Relaxed structures from a DFT study of these cases:
- a regular Si-Si bond with added 2 H near the interface of SiO2 on Si(001)
- a regular Si-Si bond near the interface of SiO2 on Si(001)

They can include metastable forms and reference structures, such as a clean host or a free molecule. Learned potentials proposed many of the starting structures, and made any amorphous part.

A periodic cell (H8O86Si166), relaxed in r2SCAN:
260
Lattice="12.1738 0 0 0 12.1738 0 -0.3008 0.1299 29.8115" pbc="T T T"
Si 9.356 11.271 0.107
O 3.809 1.405 0.177
H 9.021 6.897 0.293
Si 2.608 8.999 0.447
O 10.343 10.007 0.376
Si 2.265 0.937 0.528
Si 4.325 5.499 0.644
Si 11.941 7.737 0.637
Si 7.104 10.651 0.597
Si 5.273 1.938 0.713
Si 11.905 3.876 0.699
Si 9.567 3.223 0.883
O 9.977 0.198 1.106
Si 6.69 6.425 1.343
Si 2.357 11.014 1.696
Si 7.167 8.657 1.849
Si 10.889 9.435 1.847
Si 6.102 0.111 1.941
Si 12.072 5.848 1.932
Si 3.517 7.33 1.858
Si 1.112 2.43 1.951
Si 8.363 4.895 1.983
Si 4.789 3.737 2.092
Si 9.681 1.36 2.24
Si 0.502 10.422 3.122
Si 1.724 6.664 3.249
Si 5.367 7.942 3.21
Si 4.185 11.562 3.178
Si 2.904 3.123 3.335
Si 10.187 5.544 3.326
Si 9.014 9.073 3.265
Si 7.806 0.68 3.445
Si 6.627 4.258 3.42
Si 11.582 1.796 3.465
Si 1.089 8.561 4.536
Si 3.537 1.208 4.583
Si 4.74 9.765 4.622
Si 8.434 10.932 4.646
Si 10.859 3.699 4.678
Si 2.343 4.924 4.714
Si 5.985 6.154 4.654
Si 9.616 7.332 4.722
Si 12.111 12.101 4.712
Si 7.185 2.455 4.809
Si 1.765 0.59 6.022
Si 5.319 1.814 6.042
Si 0.502 4.311 6.042
Si 4.187 5.524 6.046
Si 11.484 7.968 5.997
Si 2.909 9.159 5.967
Si 6.576 10.353 5.998
Si 10.242 11.546 6.034
Si 9.052 3.07 6.073
Si 7.783 6.723 6.061
Si 9.66 1.225 7.387
Si 1.124 2.448 7.358
Si 4.753 3.666 7.382
Si 8.422 4.898 7.411
Si 12.08 6.141 7.382
Si 3.542 7.353 7.372
Si 7.191 8.554 7.402
Si 10.856 9.749 7.412
Si 2.337 10.949 7.387
Si 5.977 12.172 7.38
Si 7.812 0.635 8.728
Si 11.481 1.849 8.74
Si 2.938 3.065 8.738
Si 6.584 4.269 8.749
Si 10.258 5.517 8.748
Si 1.733 6.725 8.743
Si 4.159 11.557 8.747
Si 5.371 7.934 8.757
Si 9.023 9.142 8.769
Si 0.508 10.384 8.758
Si -0.09 0.046 10.118
Si 3.548 1.234 10.09
Si 7.221 2.456 10.108
Si 10.886 3.688 10.104
Si 2.355 4.893 10.105
Si 5.971 6.09 10.125
Si 9.623 7.302 10.134
Si 1.105 8.542 10.096
Si 4.771 9.755 10.119
Si 8.423 10.996 10.1
Si 5.38 1.84 11.442
Si 2.934 9.13 11.445
Si 1.734 0.652 11.483
Si 9.049 3.101 11.464
Si 0.555 4.272 11.473
Si 4.155 5.489 11.515
Si 7.799 6.676 11.505
Si 11.463 7.921 11.462
Si 6.597 10.392 11.462
Si 10.245 11.622 11.459
Si 9.669 1.296 12.822
Si 4.798 3.633 12.847
Si -0.045 6.096 12.815
Si 7.176 8.545 12.79
Si 10.821 9.763 12.773
Si 2.322 10.955 12.772
Si 5.984 12.221 12.829
Si 1.176 2.478 12.892
Si 8.434 4.864 12.918
Si 3.52 7.341 12.856
Si 8.979 9.193 14.124
Si 0.491 10.321 14.096
Si 4.13 11.547 14.136
Si 7.819 0.747 14.162
Si 11.486 1.898 14.214
Si 10.344 5.508 14.192
Si 5.362 7.975 14.17
Si 3.044 3.006 14.286
Si 6.569 4.223 14.282
Si 1.727 6.693 14.256
Si 9.714 7.4 15.445
Si 8.36 11.064 15.437
Si -0.106 12.152 15.426
Si 5.972 6.163 15.498
Si 3.583 1.098 15.632
Si 10.915 3.707 15.642
Si 2.505 4.888 15.603
Si 1.047 8.544 15.568
Si 4.765 9.778 15.56
Si 7.149 2.393 15.754
Si 7.939 6.59 16.663
Si 10.269 11.441 16.725
Si 1.769 0.102 16.817
Si 2.824 9.352 16.837
Si 6.436 10.925 16.782
Si 8.887 3.555 16.905
Si 0.68 4.321 16.921
Si 11.246 8.47 16.892
Si 5.537 1.047 16.996
Si 4.303 5.573 17.029
O 8.288 5.065 17.155
O 10.719 9.961 17.27
O 2.315 10.821 17.345
O 0.398 5.787 17.581
H 4.794 4.352 17.739
H 10.021 0.156 17.892
O 7.84 7.621 17.927
O 1.264 0.773 18.216
O 1.04 3.365 18.202
O 3.067 8.425 18.188
O 6.884 10.164 18.185
O 11.357 7.856 18.407
O 9.237 3.113 18.452
Si 4.146 7.301 18.671
Si 11.724 6.352 18.829
Si 7.029 8.682 18.824
Si 1.594 2.107 19.047
O 10.383 5.483 18.994
O 5.537 8.083 18.995
Si 4.619 1.361 19.194
O 3.205 2.202 19.237
Si 9.686 4.165 19.608
O 4.349 12.04 19.818
O 5.63 2.163 20.185
O 0.452 6.324 20.154
O 3.728 6.717 20.16
O 7.844 8.83 20.213
O 0.811 2 20.464
O 10.784 3.445 20.517
O 8.431 4.664 20.471
H 2.16 11.009 20.604
O 6.096 5.745 20.818
O 10.612 0.899 21.139
O 8.011 1.48 21.054
H 2.427 7.994 21.089
O 8.755 11.159 21.139
Si 3.483 11.42 21.064
Si 11.562 2.221 21.192
Si 4.729 6.378 21.41
Si 6.564 2.043 21.496
Si 7.287 4.936 21.549
Si 8.151 9.712 21.531
Si 9.129 0.468 21.639
Si 0.576 6.931 21.637
O 4.241 10.148 21.725
O 1.731 8.052 21.752
O 6.743 3.523 22.128
O 11.346 7.611 22.052
O 3.348 0.399 22.201
O 5.085 7.732 22.208
O 6.763 9.841 22.34
O 4.053 5.271 22.374
O 9.232 9.03 22.507
O 5.875 1.086 22.62
O 0.844 5.663 22.61
Si 5.272 9.287 22.605
O 11.806 2.665 22.733
O 7.779 5.835 22.811
Si 4.356 1.159 23.205
O 3.928 2.712 23.209
O 9.974 4.563 23.226
Si 10.416 8.215 23.205
O 9.039 0.588 23.255
Si 3.919 4.257 23.627
Si 11.034 3.522 23.866
Si 8.971 5.647 23.887
O 9.763 7.037 24.114
Si 1.114 5.333 24.156
O 11.322 9.124 24.213
O 5.036 9.433 24.211
O 2.497 4.545 24.335
O 11.311 0.209 24.429
Si 9.876 0.942 24.581
O 4.276 0.452 24.669
O -0.064 4.371 24.73
O 5.073 4.517 24.742
O 10.162 2.52 24.784
O 1.728 11.98 24.934
O 1.165 6.736 24.965
O 4.821 7.056 25.167
O 8.44 5.132 25.318
Si 5.477 8.503 25.464
O 7.108 8.476 25.631
Si 0.249 12.154 25.565
Si 3.115 12.274 25.74
Si 11.211 9.392 25.802
O 9.089 0.422 25.87
Si 4.974 5.631 25.916
O 9.636 9.383 26.13
O -0.204 10.742 26.274
Si 1.196 7.383 26.435
O 0.321 1.3 26.528
O 2.312 8.536 26.533
Si 8.107 9.26 26.64
O 2.917 1.387 26.71
O -0.268 8.141 26.656
O 3.348 11.007 26.708
Si 7.78 5.096 26.785
O 3.714 5.269 26.846
O 6.328 5.79 26.776
O 7.51 10.743 26.84
O 4.88 8.991 26.889
O 7.483 3.59 27.241
Si 8.296 12.124 27.176
Si 3.394 9.5 27.276
Si 1.557 1.912 27.429
O 1.718 3.537 27.518
O 1.364 6.189 27.518
O 7.242 1.056 27.673
Si 2.442 4.974 27.795
O 8.796 5.888 27.804
H 11.241 7.807 28.034
O 8.246 8.456 28.052
Si 7.277 2.497 28.412
O 9.342 11.825 28.369
Si 9.032 7.211 28.702
O 1.267 1.218 28.862
O 10.716 7.567 28.871
O 3.136 9.424 28.865
H -0.154 4.234 29.102
O 5.892 2.598 29.249
H 6.03 10.578 29.155
O 8.577 2.678 29.345
O 2.964 5.078 29.313
O 5.478 6.14 29.78
O 0.825 8.502 29.769

A periodic cell (H8O86Si166, charge +2), relaxed in r2SCAN:
260
Lattice="12.1738 0 0 0 12.1738 0 -0.3008 0.1299 29.8115" pbc="T T T"
O 5.953 6.058 0.098
Si 9.361 11.269 0.132
O 3.813 1.395 0.186
Si 2.484 8.959 0.418
Si 2.265 0.922 0.533
O 10.394 10.082 0.475
Si 5.278 1.926 0.701
Si 11.926 3.902 0.727
Si 4.449 5.534 0.662
Si 11.764 7.723 0.657
Si 7.129 10.583 0.677
Si 7.387 6.558 0.781
Si 9.593 3.266 0.913
O 9.906 0.325 1
Si 2.329 10.988 1.683
Si 3.51 7.336 1.834
Si 6.089 0.093 1.941
Si 10.917 9.46 1.938
Si 1.126 2.425 1.951
Si 12.097 5.871 1.961
Si 7.215 8.594 1.969
Si 4.816 3.726 2.087
Si 8.427 4.917 2.068
Si 9.681 1.384 2.244
Si 0.528 10.428 3.173
Si 4.163 11.554 3.164
Si 2.915 3.134 3.33
Si 1.754 6.642 3.264
Si 5.316 7.992 3.257
Si 7.811 0.677 3.435
Si 6.632 4.269 3.433
Si 10.262 5.559 3.397
Si 9.066 9.086 3.354
Si 11.599 1.78 3.462
Si 1.121 8.55 4.549
Si 3.545 1.217 4.579
Si 4.757 9.8 4.64
Si 10.883 3.674 4.701
Si 2.357 4.916 4.727
Si 5.996 6.171 4.661
Si 8.444 10.957 4.683
Si -0.041 12.109 4.739
Si 7.209 2.465 4.801
Si 9.659 7.334 4.781
Si 1.784 0.604 6.036
Si 5.332 1.828 6.033
Si 4.195 5.525 6.047
Si 11.529 7.969 6.035
Si 2.931 9.149 5.98
Si 6.598 10.362 6.024
Si 9.069 3.068 6.085
Si 0.522 4.304 6.059
Si 7.803 6.73 6.075
Si 10.266 11.553 6.057
Si 9.672 1.225 7.407
Si 1.143 2.451 7.38
Si 4.776 3.673 7.389
Si 8.43 4.895 7.424
Si -0.071 6.131 7.404
Si 3.567 7.35 7.388
Si 7.207 8.555 7.423
Si 10.88 9.753 7.431
Si 2.361 10.958 7.392
Si 5.988 12.189 7.39
Si 7.824 0.634 8.743
Si 2.957 3.075 8.749
Si 11.495 1.852 8.754
Si 6.599 4.268 8.767
Si 10.27 5.517 8.758
Si 1.755 6.721 8.759
Si 5.388 7.934 8.777
Si 9.044 9.14 8.784
Si 0.533 10.388 8.768
Si 4.174 11.566 8.758
Si -0.073 0.048 10.126
Si 3.562 1.241 10.099
Si 7.232 2.454 10.122
Si 10.897 3.688 10.115
Si 2.374 4.895 10.122
Si 5.987 6.089 10.141
Si 9.637 7.3 10.145
Si 1.124 8.544 10.103
Si 4.786 9.76 10.127
Si 8.436 10.994 10.11
Si 1.747 0.656 11.49
Si 5.391 1.84 11.454
Si 9.061 3.099 11.474
Si 0.567 4.273 11.48
Si 4.17 5.491 11.529
Si 7.814 6.674 11.517
Si 11.479 7.921 11.466
Si 2.949 9.132 11.453
Si 6.611 10.391 11.471
Si 10.26 11.621 11.465
Si 9.681 1.294 12.829
Si -0.033 6.098 12.818
Si 7.187 8.544 12.797
Si 10.831 9.761 12.777
Si 2.333 10.956 12.777
Si 5.996 12.218 12.835
Si 1.187 2.479 12.898
Si 4.808 3.633 12.857
Si 8.445 4.861 12.926
Si 3.533 7.343 12.865
Si 8.989 9.193 14.129
Si 0.499 10.32 14.097
Si 4.142 11.545 14.139
Si 7.83 0.743 14.166
Si 11.498 1.9 14.218
Si 10.355 5.509 14.194
Si 5.375 7.972 14.177
Si 3.051 3.007 14.292
Si 6.58 4.22 14.287
Si 1.736 6.694 14.259
Si 9.719 7.398 15.446
Si 8.37 11.062 15.444
Si -0.1 12.15 15.424
Si 5.98 6.156 15.501
Si 3.593 1.097 15.631
Si 10.928 3.711 15.642
Si 2.507 4.887 15.607
Si 1.048 8.543 15.569
Si 4.774 9.776 15.562
Si 7.157 2.389 15.754
Si 7.946 6.579 16.665
Si 10.279 11.441 16.73
Si 1.778 0.099 16.808
Si 2.827 9.351 16.83
Si 6.443 10.921 16.785
Si 8.899 3.547 16.894
Si 0.686 4.327 16.933
Si 11.246 8.466 16.895
Si 5.545 1.044 16.996
Si 4.306 5.565 17.025
O 8.303 5.056 17.156
O 10.73 9.961 17.269
O 2.324 10.82 17.335
O 0.411 5.787 17.608
H 4.795 4.346 17.738
H 10.033 0.158 17.896
O 7.842 7.611 17.928
O 1.271 0.769 18.204
O 1.04 3.361 18.206
O 3.061 8.423 18.18
O 6.886 10.155 18.187
O 9.256 3.089 18.433
O 11.338 7.847 18.407
Si 4.136 7.296 18.656
Si 11.718 6.351 18.843
Si 7.02 8.668 18.818
Si 1.598 2.099 19.04
O 10.39 5.462 19.011
O 5.529 8.071 18.986
Si 4.616 1.351 19.189
O 3.209 2.2 19.237
Si 9.688 4.136 19.597
O 4.332 12.028 19.802
O 3.708 6.714 20.143
O 5.628 2.132 20.197
O 0.426 6.356 20.183
O 7.819 8.805 20.22
O 8.411 4.622 20.44
O 0.811 1.974 20.454
O 10.767 3.408 20.524
H 2.119 11.025 20.573
O 6.072 5.72 20.793
Si 3.454 11.399 21.03
O 8.012 1.463 21.081
H 2.408 8.029 21.095
O 8.739 11.132 21.142
O 10.612 0.865 21.156
Si 11.564 2.188 21.18
Si 4.706 6.359 21.383
Si 6.558 2.017 21.507
Si 7.264 4.906 21.505
Si 8.111 9.696 21.529
Si 9.126 0.436 21.642
Si 0.567 6.954 21.664
O 4.193 10.094 21.655
O 1.746 8.046 21.794
O 6.729 3.508 22.129
O 11.354 7.662 22.103
O 3.348 0.343 22.207
O 5.073 7.697 22.211
O 4.026 5.241 22.336
O 6.717 9.838 22.331
O 9.163 9.002 22.534
O 5.873 1.063 22.641
O 0.811 5.676 22.636
Si 5.226 9.268 22.558
O 11.83 2.637 22.722
O 7.779 5.819 22.76
Si 4.345 1.119 23.202
O 3.914 2.673 23.197
O 10.012 4.561 23.167
Si 10.379 8.236 23.226
O 9.039 0.531 23.267
Si 3.897 4.222 23.578
Si 11.05 3.506 23.83
Si 8.993 5.633 23.791
O 9.745 7.019 24.121
Si 1.109 5.314 24.166
O 4.961 9.448 24.172
O 2.49 4.513 24.315
O 11.194 9.175 24.278
O 11.329 0.218 24.443
Si 9.892 0.94 24.559
O 4.246 0.432 24.68
O 10.136 2.527 24.739
O -0.074 4.348 24.735
O 5.066 4.516 24.691
O 1.179 6.682 25.019
O 1.699 11.913 25.012
O 4.748 7.064 25.123
O 8.459 5.079 25.24
Si 5.384 8.517 25.412
O 7.038 8.482 25.573
Si 0.218 12.133 25.617
Si 4.906 5.635 25.84
Si 3.1 12.26 25.765
O 9.135 0.445 25.889
Si 11.178 9.348 25.883
O 9.586 9.238 26.29
O 11.862 10.747 26.339
Si 1.165 7.371 26.472
O 2.285 8.536 26.516
Si 8.021 9.334 26.503
O 0.309 1.303 26.559
Si 7.684 5.065 26.614
O 11.887 8.098 26.648
O 2.907 1.389 26.72
O 6.293 5.822 26.7
O 7.455 10.81 26.723
O 3.705 5.244 26.811
O 3.367 11.011 26.76
O 4.852 8.97 26.882
H 9.695 6.109 27.179
Si 8.3 12.149 27.153
O 7.497 3.648 27.274
Si 3.351 9.488 27.277
Si 1.554 1.912 27.449
O 1.742 3.538 27.6
O 8.802 6.103 27.575
O 1.397 6.196 27.581
O 7.285 1.099 27.685
Si 2.472 4.983 27.823
O 7.917 8.575 28.097
Si 7.297 2.526 28.439
O 9.271 11.707 28.359
H 7.182 8.969 28.626
O 1.265 1.2 28.876
O 3.065 9.37 28.862
Si 8.693 7.226 28.967
H -0.181 4.265 29.116
O 5.901 2.614 29.247
H 6.119 10.41 29.192
O 3.133 5.126 29.293
O 10.232 7.529 29.282
O 8.59 2.771 29.355
O 0.681 8.476 29.792

A periodic cell (H8O86Si166, charge +2), relaxed in r2SCAN:
260
Lattice="12.1738 0 0 0 12.1738 0 -0.3008 0.1299 29.8115" pbc="T T T"
O 1.044 8.345 0.025
O 6.034 6.068 0.112
Si 9.38 11.22 0.064
O 3.847 1.402 0.179
Si 2.564 8.984 0.422
Si 2.3 0.93 0.522
O 10.436 10.089 0.519
Si 4.519 5.549 0.637
Si 7.129 10.567 0.609
Si 5.318 1.914 0.705
Si 11.952 3.906 0.722
O 9.839 0.382 0.835
Si 7.461 6.623 0.789
Si 11.896 7.725 0.786
Si 9.595 3.342 0.899
Si 2.369 11.003 1.686
Si 3.573 7.345 1.827
Si 6.134 0.072 1.921
Si 1.156 2.429 1.94
Si 12.133 5.831 2.011
Si 7.229 8.632 1.962
Si 10.931 9.469 1.974
Si 9.661 1.386 2.129
Si 4.851 3.735 2.067
Si 8.454 4.972 2.101
Si 0.568 10.433 3.18
Si 4.204 11.567 3.161
Si 2.947 3.149 3.316
Si 1.808 6.665 3.265
Si 5.356 8.011 3.267
Si 7.838 0.687 3.407
Si 11.58 1.779 3.394
Si 6.654 4.283 3.434
Si 10.282 5.575 3.435
Si 9.07 9.092 3.367
Si 3.574 1.231 4.568
Si 1.154 8.561 4.56
Si 4.78 9.814 4.644
Si 10.902 3.662 4.691
Si 2.388 4.922 4.725
Si 6.021 6.184 4.665
Si 8.473 10.98 4.679
Si -0.036 12.134 4.715
Si 7.24 2.472 4.785
Si 9.682 7.356 4.804
Si 1.799 0.625 6.014
Si 5.361 1.839 6.024
Si 0.544 4.306 6.047
Si 11.557 7.985 6.045
Si 2.959 9.165 5.989
Si 6.623 10.38 6.021
Si 9.089 3.075 6.084
Si 4.221 5.539 6.051
Si 7.823 6.74 6.085
Si 10.29 11.568 6.056
Si 9.694 1.237 7.41
Si 1.167 2.462 7.376
Si 4.802 3.682 7.386
Si 8.454 4.903 7.426
Si -0.05 6.135 7.4
Si 3.588 7.362 7.393
Si 7.229 8.572 7.423
Si 10.905 9.771 7.434
Si 2.373 10.98 7.384
Si 6.009 12.204 7.389
Si 7.844 0.648 8.744
Si 2.981 3.086 8.747
Si 11.518 1.867 8.754
Si 6.62 4.28 8.768
Si 10.292 5.528 8.76
Si 1.774 6.731 8.759
Si 5.41 7.95 8.779
Si 9.066 9.156 8.784
Si 0.554 10.407 8.771
Si 4.19 11.584 8.753
Si -0.054 0.064 10.13
Si 3.581 1.254 10.101
Si 7.251 2.467 10.125
Si 10.918 3.7 10.118
Si 2.394 4.905 10.122
Si 6.007 6.103 10.142
Si 9.657 7.314 10.145
Si 1.141 8.556 10.102
Si 4.801 9.777 10.126
Si 8.454 11.008 10.112
Si 1.766 0.67 11.493
Si 5.41 1.854 11.457
Si 9.081 3.112 11.476
Si 0.587 4.286 11.482
Si 4.19 5.505 11.531
Si 7.834 6.69 11.517
Si 11.496 7.937 11.469
Si 2.966 9.145 11.454
Si 6.627 10.407 11.472
Si 10.276 11.637 11.467
Si 6.012 0.06 12.84
Si 9.695 1.307 12.834
Si -0.016 6.112 12.82
Si 7.204 8.56 12.798
Si 10.846 9.777 12.78
Si 2.349 10.969 12.78
Si 1.204 2.493 12.901
Si 4.825 3.647 12.86
Si 8.463 4.876 12.927
Si 3.549 7.356 12.868
Si 9.004 9.209 14.135
Si 0.514 10.335 14.1
Si 4.157 11.561 14.144
Si 7.845 0.756 14.175
Si 11.513 1.914 14.22
Si 10.371 5.525 14.196
Si 5.392 7.99 14.179
Si 3.066 3.022 14.296
Si 6.598 4.235 14.288
Si 1.752 6.706 14.264
Si -0.086 12.165 15.428
Si 5.996 6.172 15.5
Si 9.735 7.413 15.451
Si 8.382 11.076 15.456
Si 3.604 1.112 15.637
Si 10.938 3.725 15.643
Si 2.518 4.897 15.614
Si 1.064 8.557 15.571
Si 4.792 9.794 15.567
Si 7.17 2.404 15.76
Si 7.961 6.597 16.669
Si 10.295 11.454 16.736
Si 1.786 0.118 16.819
Si 2.842 9.37 16.829
Si 6.456 10.935 16.805
Si 8.912 3.563 16.902
Si 0.69 4.337 16.938
Si 11.264 8.479 16.903
Si 5.554 1.066 17.005
Si 4.321 5.581 17.02
O 8.317 5.073 17.156
O 10.749 9.974 17.273
O 2.336 10.837 17.337
O 0.415 5.799 17.608
H 4.812 4.362 17.734
H 10.052 0.172 17.902
O 7.857 7.627 17.931
O 1.27 0.78 18.216
O 1.02 3.369 18.215
O 3.077 8.442 18.175
O 6.897 10.163 18.203
O 9.268 3.111 18.441
O 11.36 7.861 18.415
Si 4.147 7.309 18.651
Si 7.035 8.675 18.834
Si 11.732 6.362 18.852
O 10.399 5.481 19.025
O 5.542 8.073 18.991
Si 1.58 2.112 19.057
Si 4.606 1.386 19.19
O 3.191 2.223 19.246
Si 9.686 4.16 19.61
O 4.331 12.055 19.781
O 3.697 6.709 20.119
O 5.607 2.173 20.199
O 0.453 6.357 20.185
O 7.837 8.797 20.236
O 8.401 4.65 20.438
O 0.786 1.989 20.469
O 10.754 3.431 20.549
H 2.116 11.035 20.526
O 6.047 5.706 20.791
Si 3.45 11.399 20.994
O 10.582 0.871 21.136
O 7.985 1.474 21.065
H 2.382 8.052 21.116
O 8.705 11.144 21.125
Si 11.533 2.193 21.195
Si 4.679 6.349 21.369
Si 6.541 2.042 21.507
Si 7.255 4.923 21.511
Si 8.108 9.703 21.544
Si 9.096 0.445 21.628
O 4.19 10.079 21.579
Si 0.54 6.962 21.67
O 1.758 8.004 21.848
O 11.321 7.708 22.021
O 6.734 3.522 22.14
O 3.338 0.32 22.191
O 5.054 7.691 22.183
O 3.974 5.239 22.313
O 6.699 9.827 22.324
Si 5.2 9.263 22.52
O 5.843 1.093 22.635
O 9.18 9.068 22.573
O 0.691 5.704 22.682
O 11.763 2.61 22.752
O 7.762 5.848 22.758
Si 4.311 1.129 23.183
O 3.837 2.673 23.164
O 9.942 4.529 23.209
Si 10.397 8.248 23.208
O 9.002 0.537 23.251
Si 3.822 4.222 23.555
Si 8.962 5.656 23.809
Si 10.981 3.475 23.866
O 9.764 7.023 24.081
O 4.88 9.451 24.117
Si 1.019 5.309 24.198
O 2.417 4.531 24.288
O 11.312 9.1 24.262
O 11.248 0.194 24.494
Si 9.807 0.913 24.581
O 4.223 0.45 24.665
O 4.986 4.494 24.676
O 10.07 2.497 24.783
O -0.131 4.307 24.764
O 1.663 11.988 24.96
O 1.058 6.654 25.096
O 4.764 7.053 25.072
O 8.403 5.168 25.268
Si 5.358 8.53 25.351
O 6.996 8.531 25.466
Si 0.196 12.148 25.618
Si 3.062 0.111 25.734
Si 4.856 5.633 25.809
Si 11.158 9.377 25.846
O 8.985 0.406 25.867
O 9.556 9.414 26.087
O -0.254 10.728 26.327
Si 1.076 7.367 26.532
O 2.176 8.547 26.541
Si 8.015 9.223 26.506
O 0.288 1.31 26.576
Si 7.595 4.935 26.599
O 2.89 1.412 26.7
O 3.601 5.318 26.748
O 6.217 5.718 26.715
O 3.282 11.02 26.72
O 11.775 8.113 26.753
O 4.773 8.967 26.802
O 7.428 10.688 26.868
O 7.352 3.419 27.037
Si 3.3 9.495 27.233
Si 8.316 12.014 27.192
Si 1.545 1.929 27.445
O 1.732 3.556 27.624
O 1.333 6.216 27.664
Si 2.448 5.014 27.83
O 8.109 8.192 27.782
O 7.43 0.98 27.925
O 8.63 5.569 27.894
H 10.848 7.691 28.22
O 9.405 11.554 28.293
Si 7.31 2.511 28.39
H 8.816 4.759 28.465
Si 8.663 7.121 28.815
O 3.072 9.391 28.835
O 1.285 1.207 28.875
H -0.175 4.32 29.117
O 10.359 7.451 29.065
O 8.589 3.184 29.19
H 6.031 10.431 29.192
O 5.956 2.603 29.261
O 3.194 5.158 29.264
